Relaxed structures: amorphous Ta71Zn29 oxide

A learned potential made each cell by melting and quenching, and DFT then relaxed it at 0 K.

A cell of the glass, with its volume free (O70Ta24Zn10), relaxed in r2SCAN+rVV10:
104
Lattice="11.0096 0 0 0 11.0096 0 0 0 11.0096" pbc="T T T"
Ta 6.189 8.434 0.124
O 4.515 9.5 0.077
O 8.068 8.395 0.397
Ta 4.313 5.209 0.516
O 5.6 6.688 0.486
O 0.484 2.117 0.613
Ta 7.331 3.254 0.615
Zn 8.195 0.28 0.707
O 3.608 3.435 0.786
O 10.093 7.193 1.089
Zn 1.479 7.571 1.425
O 2.978 6.296 1.451
O 9.751 10.229 1.502
O 3.866 0.845 1.692
O 8.597 2.016 1.81
O 10.816 4.488 1.79
Ta 9.393 5.617 1.78
Ta 3.867 10.004 1.79
O 2.19 9.326 2.009
O 7.702 4.787 2.118
O 6.181 2.586 2.202
O 5.594 8.775 2.173
Ta 0.65 2.848 2.414
O 6.983 10.889 2.353
Zn 4.044 2.639 2.589
O 4.648 4.909 2.613
O 0.9 0.941 2.783
O 2.167 3.76 2.975
O 1.253 6.536 3.179
Ta 7.448 1.534 3.338
Ta 10.645 10.65 3.292
Ta 3.056 5.711 3.408
Zn 6.343 4.452 3.505
O 10.78 8.769 3.455
O 9.429 6.333 3.62
Ta 6.385 9.569 3.755
O 4.269 10.118 3.764
O 9.044 0.509 3.981
O 10.553 3.062 3.964
O 3.686 7.399 3.965
O 7.835 8.509 4.152
O 4.168 2.399 4.5
O 6.481 6.079 4.496
O 7.312 2.956 4.645
Ta 0.202 7.314 4.633
O 6.449 0.363 4.689
Ta 8.074 6.626 5.1
O 0.253 10.922 5.062
O 3.383 5.03 5.179
Ta 3.455 8.897 5.212
O 0.392 5.489 5.35
Zn 4.627 0.664 5.35
O 1.62 8.245 5.375
O 5.543 8.927 5.463
O 1.561 2.811 5.833
Ta 10.942 3.731 5.77
Zn 9.608 0.684 5.949
O 8.604 4.941 5.852
O 9.843 7.731 6.004
O 3.034 10.623 6.02
Zn 1.504 0.851 6.11
Ta 3.857 3.31 6.191
O 9.423 2.526 6.334
O 5.69 3.741 6.554
Ta 7.562 3.338 6.657
O 7.522 7.561 6.757
O 3.751 8.157 6.891
Zn 3.414 6.178 7.015
O 3.852 1.665 7.113
O 9.869 10.367 7.222
O 5.319 6.416 7.417
Ta 5.721 8.191 7.429
Ta 9 8.819 7.484
O 7.191 1.653 7.567
O 2.993 4.274 7.595
O 10.989 4.227 7.706
O 7.375 9.808 7.776
O 5.058 10.304 7.909
O 1.677 6.501 7.984
O 1.383 0.779 8.056
O 8.136 4.254 8.27
Ta 3.233 0.104 8.473
O 2.671 9.435 8.738
Ta 6.474 0.353 8.843
Ta 1.721 4.789 9.018
Zn 1.608 7.975 9.1
Ta 9.746 4.055 9.246
O 9.573 8.278 9.168
O 10.027 2.244 9.323
O 6.051 8.113 9.301
O 4.802 1.08 9.484
O 1.658 2.99 9.516
Ta 0.639 1.231 9.918
O 0.083 5.247 9.976
O 3.212 5.475 10.013
O 10.559 10.66 10.169
O 2.437 0.532 10.285
O 7.345 1.874 10.366
O 7.011 10.423 10.396
O 0.782 8.32 10.787
Zn 3.78 1.814 10.93
O 5.92 4.19 10.908
O 8.834 4.434 10.996
Ta 9.981 8.919 10.999

A cell of the glass, with its volume free (O69Ta24Zn9), relaxed in r2SCAN+rVV10:
102
Lattice="11.149 0 0 0 11.149 0 0 0 11.149" pbc="T T T"
Zn 1.417 1.094 0.023
O 11.04 2.224 0.128
O 5.728 2.365 0.578
O 1.651 4.278 0.576
O 9.133 7.742 0.582
O 0.041 9.202 0.575
Zn 9.22 9.813 0.56
O 6.402 8.551 0.69
O 3.793 7.574 0.838
O 10.494 5.433 0.903
Ta 11.008 7.234 1.183
Ta 4.235 1.629 1.488
O 5.917 6.124 1.477
O 8.138 2.824 1.633
Ta 7.691 6.964 1.557
O 5.092 11.024 1.557
O 1.629 6.653 1.917
O 2.229 1.003 1.961
O 3.694 3.432 2.032
O 8.039 10.632 1.964
Ta 6.321 9.709 2.215
Ta 2.384 4.763 2.261
O 8.356 5.467 2.512
O 2.068 9.415 2.451
Ta 3.136 7.894 2.714
O 10.456 7.563 2.9
O 7.475 8.153 2.957
O 4.805 8.665 3.067
O 3.636 5.978 3.151
Ta 8.307 3.735 3.288
O 11.011 10.778 3.29
Zn 5.526 5.81 3.353
Ta 1.666 11.108 3.399
O 4.729 1.58 3.549
O 10.086 3.183 3.546
O 6.281 3.981 3.539
O 1.244 4.216 3.576
Zn 8.172 0.405 3.747
Zn 10.287 9.119 3.846
O 6.376 10.594 4.059
O 3.231 10.634 4.464
O 1.363 1.517 4.607
O 7.716 2.138 4.608
O 2.357 7.77 4.607
Ta 5.22 2.995 4.825
Ta 0.358 3.01 4.913
O 8.863 10.128 4.878
O 3.758 4.002 4.99
O 6.119 6.426 5.048
O 8.426 4.625 5.128
Ta 4.901 11.015 5.151
O 10.801 8.444 5.742
Zn 2.62 5.362 5.945
O 5.085 1.475 6.095
O 10.031 2.466 6.055
O 1.258 3.984 6.232
Ta 7.411 5.905 6.171
Ta 1.557 8.26 6.237
O 1.412 10.244 6.176
O 8.453 7.432 6.363
Ta 8.237 2.831 6.489
O 6.281 3.8 6.452
Ta 9.166 9.292 6.475
O 5.066 9.912 6.629
O 1.259 6.529 6.961
O 4.049 5.592 7.195
O 3.167 8.386 7.345
O 7.584 9.776 7.444
O 10.15 10.618 7.459
O 7.832 1.399 7.584
O 8.585 4.334 7.626
O 0.948 1.707 7.754
Ta 0.888 11.064 7.83
Zn 1.841 3.357 8.012
O 6.663 5.946 8.004
O 2.985 11.056 8.198
Ta 5.023 4.614 8.335
O 0.77 8.861 8.3
O 3.807 3.122 8.427
Ta 4.207 9.512 8.38
Zn 0.364 6.277 8.624
Ta 7.442 11.023 8.863
O 9.618 6.48 8.976
Zn 4.02 1.313 9.123
O 5.555 11.058 9.118
O 0.606 4.356 9.169
Ta 8.183 5.429 9.272
O 5.293 8.248 9.365
O 6.611 3.825 9.533
O 0.775 10.942 9.843
O 4.561 5.578 9.926
O 3.021 9.256 10.046
O 8.363 9.98 10.029
Ta 1.203 9.005 10.119
O 7.949 1.32 10.196
O 8.999 4.055 10.446
O 0.85 7.133 10.43
O 7.197 6.396 10.617
O 3.327 1.455 10.937
Ta 11.097 4.004 10.892
Ta 5.225 7.095 10.891
Ta 7.413 2.828 10.988

A cell of the glass, with its volume free (O70Ta24Zn10), relaxed in r2SCAN+rVV10:
104
Lattice="11.0694 0 0 0 11.0694 0 0 0 11.0694" pbc="T T T"
O 1.002 1.731 0.048
Ta 7.138 6.838 0.045
O 7.896 0.55 0.312
O 3.131 4.27 0.376
Ta 2.138 5.845 0.442
Zn 10.025 6.246 0.573
Ta 10.764 3.273 0.743
O 3.553 6.978 0.837
O 0.712 7.404 0.801
O 1.329 10.531 0.813
O 5.947 7.984 1.028
Ta 4.251 8.725 1.201
O 8.642 7.548 1.257
O 6.871 5.396 1.398
O 5.124 3.126 1.58
O 10.11 1.401 1.653
O 9.858 4.501 1.782
Ta 1.158 0.957 1.99
O 1.124 2.926 2.145
Ta 8.377 0.912 2.202
O 4.924 10.157 2.271
O 7.443 2.499 2.366
O 1.559 5.792 2.387
O 8.114 10.094 2.547
O 2.922 0.744 2.595
O 10.83 9.19 2.602
O 2.755 8.762 2.688
Zn 3.974 2.343 2.845
Ta 6.497 4.21 2.793
Ta 1.005 7.655 2.874
Ta 8.949 8.449 2.968
O 10.25 6.853 3.114
O 4.976 5.454 3.194
Zn 1.519 4.27 3.695
Zn 9.591 5.162 3.655
O 0.365 0.781 3.763
Ta 3.854 10.297 3.86
O 7.395 7.686 3.969
O 8.912 1.024 4.095
O 7.789 4.687 4.13
O 3.134 3.271 4.324
O 5.597 3.289 4.391
O 10.811 3.734 4.381
O 4.746 0.736 4.519
Zn 0.184 10.012 4.512
O 0.878 7.965 4.744
Ta 4.11 5.018 4.807
O 2.476 5.759 4.824
O 4.738 8.884 4.795
O 9.549 8.913 4.829
Ta 10.299 2.036 4.94
O 2.272 10.579 4.918
Ta 6.289 8 5.444
Ta 4.704 2.238 5.823
O 9.464 6.183 5.755
O 5.259 6.286 5.842
Zn 8.274 4.618 6.11
O 8.955 2.664 6.156
Ta 10.422 7.714 6.166
O 7.048 9.491 6.225
O 0.378 1.479 6.357
O 3.104 1.626 6.624
O 4.503 4.112 6.621
O 0.4 9.822 6.638
Ta 1.799 11.045 6.775
O 5.975 1.545 6.878
Zn 7.797 1.256 6.952
O 0.651 6.696 7.217
O 6.755 7.272 7.316
O 3.24 9.85 7.269
O 9.295 8.353 7.557
O 7.139 4.655 7.759
Zn 10.992 2.718 7.921
Ta 5.344 5.679 7.901
O 4.045 7.139 8.107
O 1.466 3.867 8.246
Ta 7.542 8.891 8.165
O 9.925 4.372 8.382
O 8.094 10.78 8.367
Zn 2.892 2.594 8.481
O 1.941 0.742 8.596
O 5.568 9.319 8.589
O 8.128 2.13 8.669
Ta 0.528 5.573 8.704
Ta 3.786 8.884 8.751
O 10.618 1.176 9.015
O 4.435 4.476 9.077
Ta 8.158 3.981 9.337
O 1.646 9.383 9.399
O 2.053 6.316 9.662
O 6.037 6.282 9.687
O 10.468 6.77 9.662
Ta 8.892 0.734 9.801
O 7.782 8.268 9.906
Ta 0.881 0.014 10.047
O 4.029 1.916 9.975
Zn 0.133 8.413 10.232
O 6.596 3.5 10.319
O 10.184 10.255 10.29
O 8.482 5.464 10.486
O 9.338 2.762 10.627
O 3.895 9.466 10.636
Ta 4.723 3.402 10.718
O 0.509 4.643 10.799

A cell of the glass, with its volume free (O70Ta24Zn10), relaxed in r2SCAN+rVV10:
104
Lattice="11.1797 0 0 0 11.1797 0 0 0 11.1797" pbc="T T T"
Ta 3.975 10.167 0.003
O 2.489 0.229 0.055
O 2.04 3.224 0.172
O 5.428 8.615 0.227
Ta 0.099 2.976 0.298
O 6.665 5.971 0.436
Ta 10.382 6.308 0.889
O 8.067 11.164 0.927
O 11.03 1.135 1.208
O 5.25 10.957 1.25
Ta 6.136 1.62 1.332
Zn 6.823 9.652 1.267
O 4.509 2.406 1.441
Ta 1.419 0.09 1.599
O 4.238 6.39 1.621
O 2.733 9.477 1.634
O 0.808 7.006 1.654
O 9.4 7.85 1.817
Zn 7.369 5.042 1.942
O 9.335 5.153 1.929
O 0.261 9.787 1.997
O 7.021 3.157 2.147
Zn 9.389 0.595 2.232
O 0.242 3.512 2.157
Ta 1.485 8.445 2.75
O 2.096 1.152 2.891
Zn 3.398 2.513 2.983
O 7.248 8.986 3.052
O 6.703 0.966 3.243
O 9.26 2.256 3.268
O 6.297 5.964 3.387
Ta 4.415 6.053 3.454
Ta 9.112 8.636 3.452
Ta 10.29 3.954 3.628
O 2.942 7.482 3.65
O 9.448 10.495 3.748
O 3.807 4.322 3.839
O 11.09 8.194 4.054
Ta 7.464 2.589 4.167
O 10.854 5.679 4.209
O 1.77 9.83 4.219
Zn 6.622 10.437 4.191
O 8.464 4.338 4.344
O 4.273 1.722 4.664
O 4.8 10.21 4.742
O 8.899 7.367 4.886
Zn 7.496 5.903 4.99
O 6.077 3.617 5.07
Zn 3.831 8.546 5.141
O 11.084 3.224 5.158
O 4.648 6.76 5.328
Zn 9.175 0.153 5.547
O 8.001 1.594 5.604
Ta 10.838 6.992 5.673
Ta 4.302 3.428 5.844
Ta 4.093 0.324 5.948
O 2.421 3.561 5.935
O 7.698 9.964 5.936
O 2.234 0.632 5.972
Ta 1.235 10.196 5.977
O 1.013 8.261 6.417
O 10.682 10.763 6.516
O 0.556 5.598 6.562
O 3.13 9.589 6.684
O 6.891 6.144 6.769
Ta 0.722 3.695 6.859
O 4.472 1.989 7.13
O 4.572 4.657 7.277
Ta 5.069 6.511 7.288
O 9.87 7.337 7.334
O 5.512 8.489 7.256
O 5.528 11.138 7.27
O 0.602 1.839 7.408
Ta 6.886 9.673 7.583
O 3.214 7.043 7.717
O 10.079 3.767 7.783
O 7.074 2.549 8.245
O 1.366 10.338 8.209
Ta 2.288 8.536 8.35
O 1.8 4.025 8.546
Ta 11.168 0.577 8.604
Zn 7.649 6.479 8.562
O 8.002 8.445 8.641
O 9.372 1.224 8.745
Ta 5.706 1.376 8.822
Ta 8.759 3.248 8.97
Ta 10.009 8.226 9.025
O 7.108 10.974 9.009
O 0.714 7.835 9.114
O 5.66 6.672 9.155
O 8.146 4.916 9.382
O 4.376 2.651 9.542
O 10.146 10.052 9.452
O 4.618 11.131 9.757
Ta 3.029 3.855 9.906
O 0.531 1.6 10.033
O 3.237 8.771 9.954
Zn 8.53 0.196 10.266
O 3.726 5.495 10.415
O 9.629 7.166 10.508
O 6.531 1.722 10.664
O 9.493 2.905 10.745
O 11.164 4.915 11.057
Ta 5.143 6.722 11.067

A cell of the glass, with its volume free (O70Ta24Zn10), relaxed in r2SCAN+rVV10:
104
Lattice="11.0564 0 0 0 11.0564 0 0 0 11.0564" pbc="T T T"
O 9.45 4.939 0.119
Zn 10.325 3.223 0.285
O 4.737 8.278 0.433
Zn 10.569 9.342 0.469
O 2.043 1.168 0.737
O 0.861 6.265 0.802
O 9.548 10.879 0.815
Ta 2.158 4.818 0.916
Ta 10.07 6.447 0.938
O 3.556 3.478 0.998
Zn 2.718 8.284 0.971
O 3.326 6.349 1.31
O 7.16 7.306 1.288
Ta 5.343 6.71 1.497
O 7.772 1.209 1.55
O 4.932 1.558 2.011
O 10.502 2.31 2.118
O 3.09 9.829 2.083
O 10.717 8.188 2.152
Ta 1.953 0.168 2.28
O 1.395 4.121 2.497
O 6.34 9.977 2.498
Ta 9.42 0.764 2.596
O 9.327 5.929 2.581
Zn 4.58 3.345 2.693
O 5.468 5.062 2.68
O 0.154 10.786 2.656
Ta 6.306 0.657 2.9
Zn 7.524 8.557 2.884
O 5.314 7.443 3.261
O 2.221 1.567 3.507
O 9.059 9.95 3.509
Ta 0.553 2.978 3.858
Ta 10.708 8.957 3.87
O 7.949 1.286 3.963
O 1.552 9.313 4.193
O 7.471 4.691 4.315
O 7.615 7.186 4.26
O 10.37 4.272 4.375
Ta 9.113 5.746 4.435
Ta 6.053 5.994 4.4
O 10.295 1.572 4.521
O 5.459 0.45 4.648
O 4.308 3.165 4.634
O 10.288 7.317 4.638
Zn 3.602 1.335 5.111
O 1.737 3.52 5.227
O 4.109 5.848 5.226
O 1.869 0.756 5.923
Ta 8.705 1.509 5.888
Ta 3.398 4.24 5.931
O 10.801 9.662 5.892
O 3.78 10.021 5.913
Ta 1.878 9.897 6.004
O 6.445 5.955 6.305
O 5.852 8.595 6.342
O 7.71 10.827 6.342
O 6.914 2.183 6.36
O 9.081 5.726 6.427
Ta 5.679 10.481 6.377
O 9.13 3.106 6.866
O 4.587 1.178 7.032
Zn 3.491 6.951 7.009
O 2.128 8.23 7.022
O 9.957 0.681 7.1
O 8.36 8.356 7.09
O 2.28 5.332 7.159
O 4.459 3.763 7.448
Zn 0.776 1.317 7.502
Ta 6.787 7.35 7.526
Ta 9.558 9.755 7.453
Ta 8.783 4.711 7.909
Ta 5.946 2.327 7.953
O 1.123 3.093 7.955
O 1.507 10.481 7.986
O 4.919 6.438 8.224
Zn 3.388 0.055 8.328
O 5.45 10.363 8.272
O 6.838 4.047 8.403
O 10.759 8.73 8.441
O 10.454 4.975 8.685
Ta 1.305 4.707 8.768
O 7.885 6.25 8.771
Ta 1.553 8.58 9.017
O 6.999 1.321 9.108
O 1.475 6.743 9.203
O 6.416 8.229 9.248
O 8.985 10.461 9.163
O 2.771 1.628 9.288
Ta 4.996 4.869 9.338
O 3.434 9.163 9.29
O 5.039 2.903 9.827
O 3.152 4.87 9.801
Ta 5.274 9.56 10.131
O 9.302 2.081 10.272
Zn 7.688 7.381 10.449
Ta 8.259 0.567 10.457
O 1.048 3.91 10.661
O 4.492 0.176 10.773
Ta 3.661 1.828 10.844
O 9.487 7.834 10.849
O 5.684 5.569 10.902
O 1.295 9.052 10.885
O 6.858 10.261 10.874

A cell of the glass, with its volume free (O70Ta24Zn10), relaxed in r2SCAN+rVV10:
104
Lattice="11.0416 0 0 0 11.0416 0 0 0 11.0416" pbc="T T T"
O 10.893 6.118 0.132
Ta 9.095 6.38 0.108
O 2.125 7.283 0.104
Ta 1.725 5.133 0.275
Ta 7.209 3.328 0.481
O 5.877 4.731 0.561
O 8.888 8.299 0.621
O 3.117 3.835 0.655
O 7.753 0.129 0.775
O 10.556 10.475 0.755
O 2.321 9.774 1.031
O 5.975 2.315 1.581
Ta 5.906 6.341 1.597
Zn 3.999 2.438 1.719
O 8.611 2.768 1.691
O 7.983 5.984 1.678
Ta 0.928 0.234 1.831
Ta 2.493 7.958 1.804
O 11.033 1.836 1.867
O 4.257 7.201 1.91
O 1.942 5.923 2.079
O 2.888 0.874 2.428
Zn 6.898 0.798 2.456
O 10.911 4.622 2.539
O 5.414 10.314 2.675
O 6.75 7.795 2.763
O 0.938 7.936 2.888
Ta 10.009 3.049 3.012
O 6.156 5.391 3.291
O 9.761 6.777 3.402
O 0.677 10.578 3.47
O 3.959 3.1 3.56
Ta 0.569 6.121 3.63
O 3.051 9.177 3.614
Ta 3.85 10.825 3.709
O 8.615 4.353 3.847
Ta 8.007 6.343 3.809
O 7.779 10.686 3.871
O 0.779 2.729 4.127
Zn 5.814 3.655 4.074
Ta 6.54 9.206 4.097
O 6.513 1.862 4.259
O 2.139 5.147 4.437
O 9.464 1.825 4.467
Ta 2.427 3.349 4.62
O 8.079 8.235 4.748
Zn 1.187 9.219 4.777
O 5.333 10.466 5.121
O 10.709 5.224 5.248
O 5.499 7.941 5.243
Ta 7.94 1.156 5.312
O 0.865 7.334 5.311
O 3.214 0.64 5.353
O 7.732 5.872 5.716
Zn 9.071 4.145 5.776
O 5.586 4.01 6.012
Zn 9.185 9.25 6.005
O 0.026 9.791 6.322
O 2.897 3.257 6.431
O 3.189 9.171 6.487
O 8.152 10.767 6.462
O 7.966 2.678 6.615
Ta 0.03 6.416 6.797
Ta 4.491 7.868 6.84
O 3.721 6.1 6.896
Ta 4.33 11.009 6.874
O 9.426 7.529 6.964
O 5.601 1.373 7.183
Ta 6.18 3.215 7.48
O 1.193 5.107 7.495
O 9.647 5.094 7.565
Ta 7.985 6.349 7.603
O 5.387 9.592 7.662
Ta 2.966 4.581 7.813
O 6.395 7.379 7.87
O 0.788 7.758 8.052
Ta 0.356 9.807 8.181
O 7.275 4.644 8.257
O 0.742 0.584 8.355
O 3.455 0.257 8.518
O 4.663 3.791 8.61
O 2.204 2.921 8.85
Zn 9.066 3.789 8.931
O 4.159 7.734 8.853
O 9.825 9.785 9.189
O 9.959 2.217 9.296
Zn 2.294 7.514 9.252
O 8.592 6.866 9.396
O 1.872 9.548 9.423
Ta 5.845 8.491 9.535
Ta 0.723 2.101 9.649
O 2.59 5.427 9.6
O 7.187 9.843 9.748
O 6.9 2.376 9.933
Zn 3.865 2.898 10.113
Ta 3.114 10.699 10.353
Zn 6.27 0.555 10.498
O 4.633 9.589 10.582
O 8.558 4.544 10.681
O 4.363 1.156 10.8
O 0.615 3.694 10.795
O 1.662 0.959 10.939
O 6.268 7.33 10.943
Ta 8.948 9.976 10.938
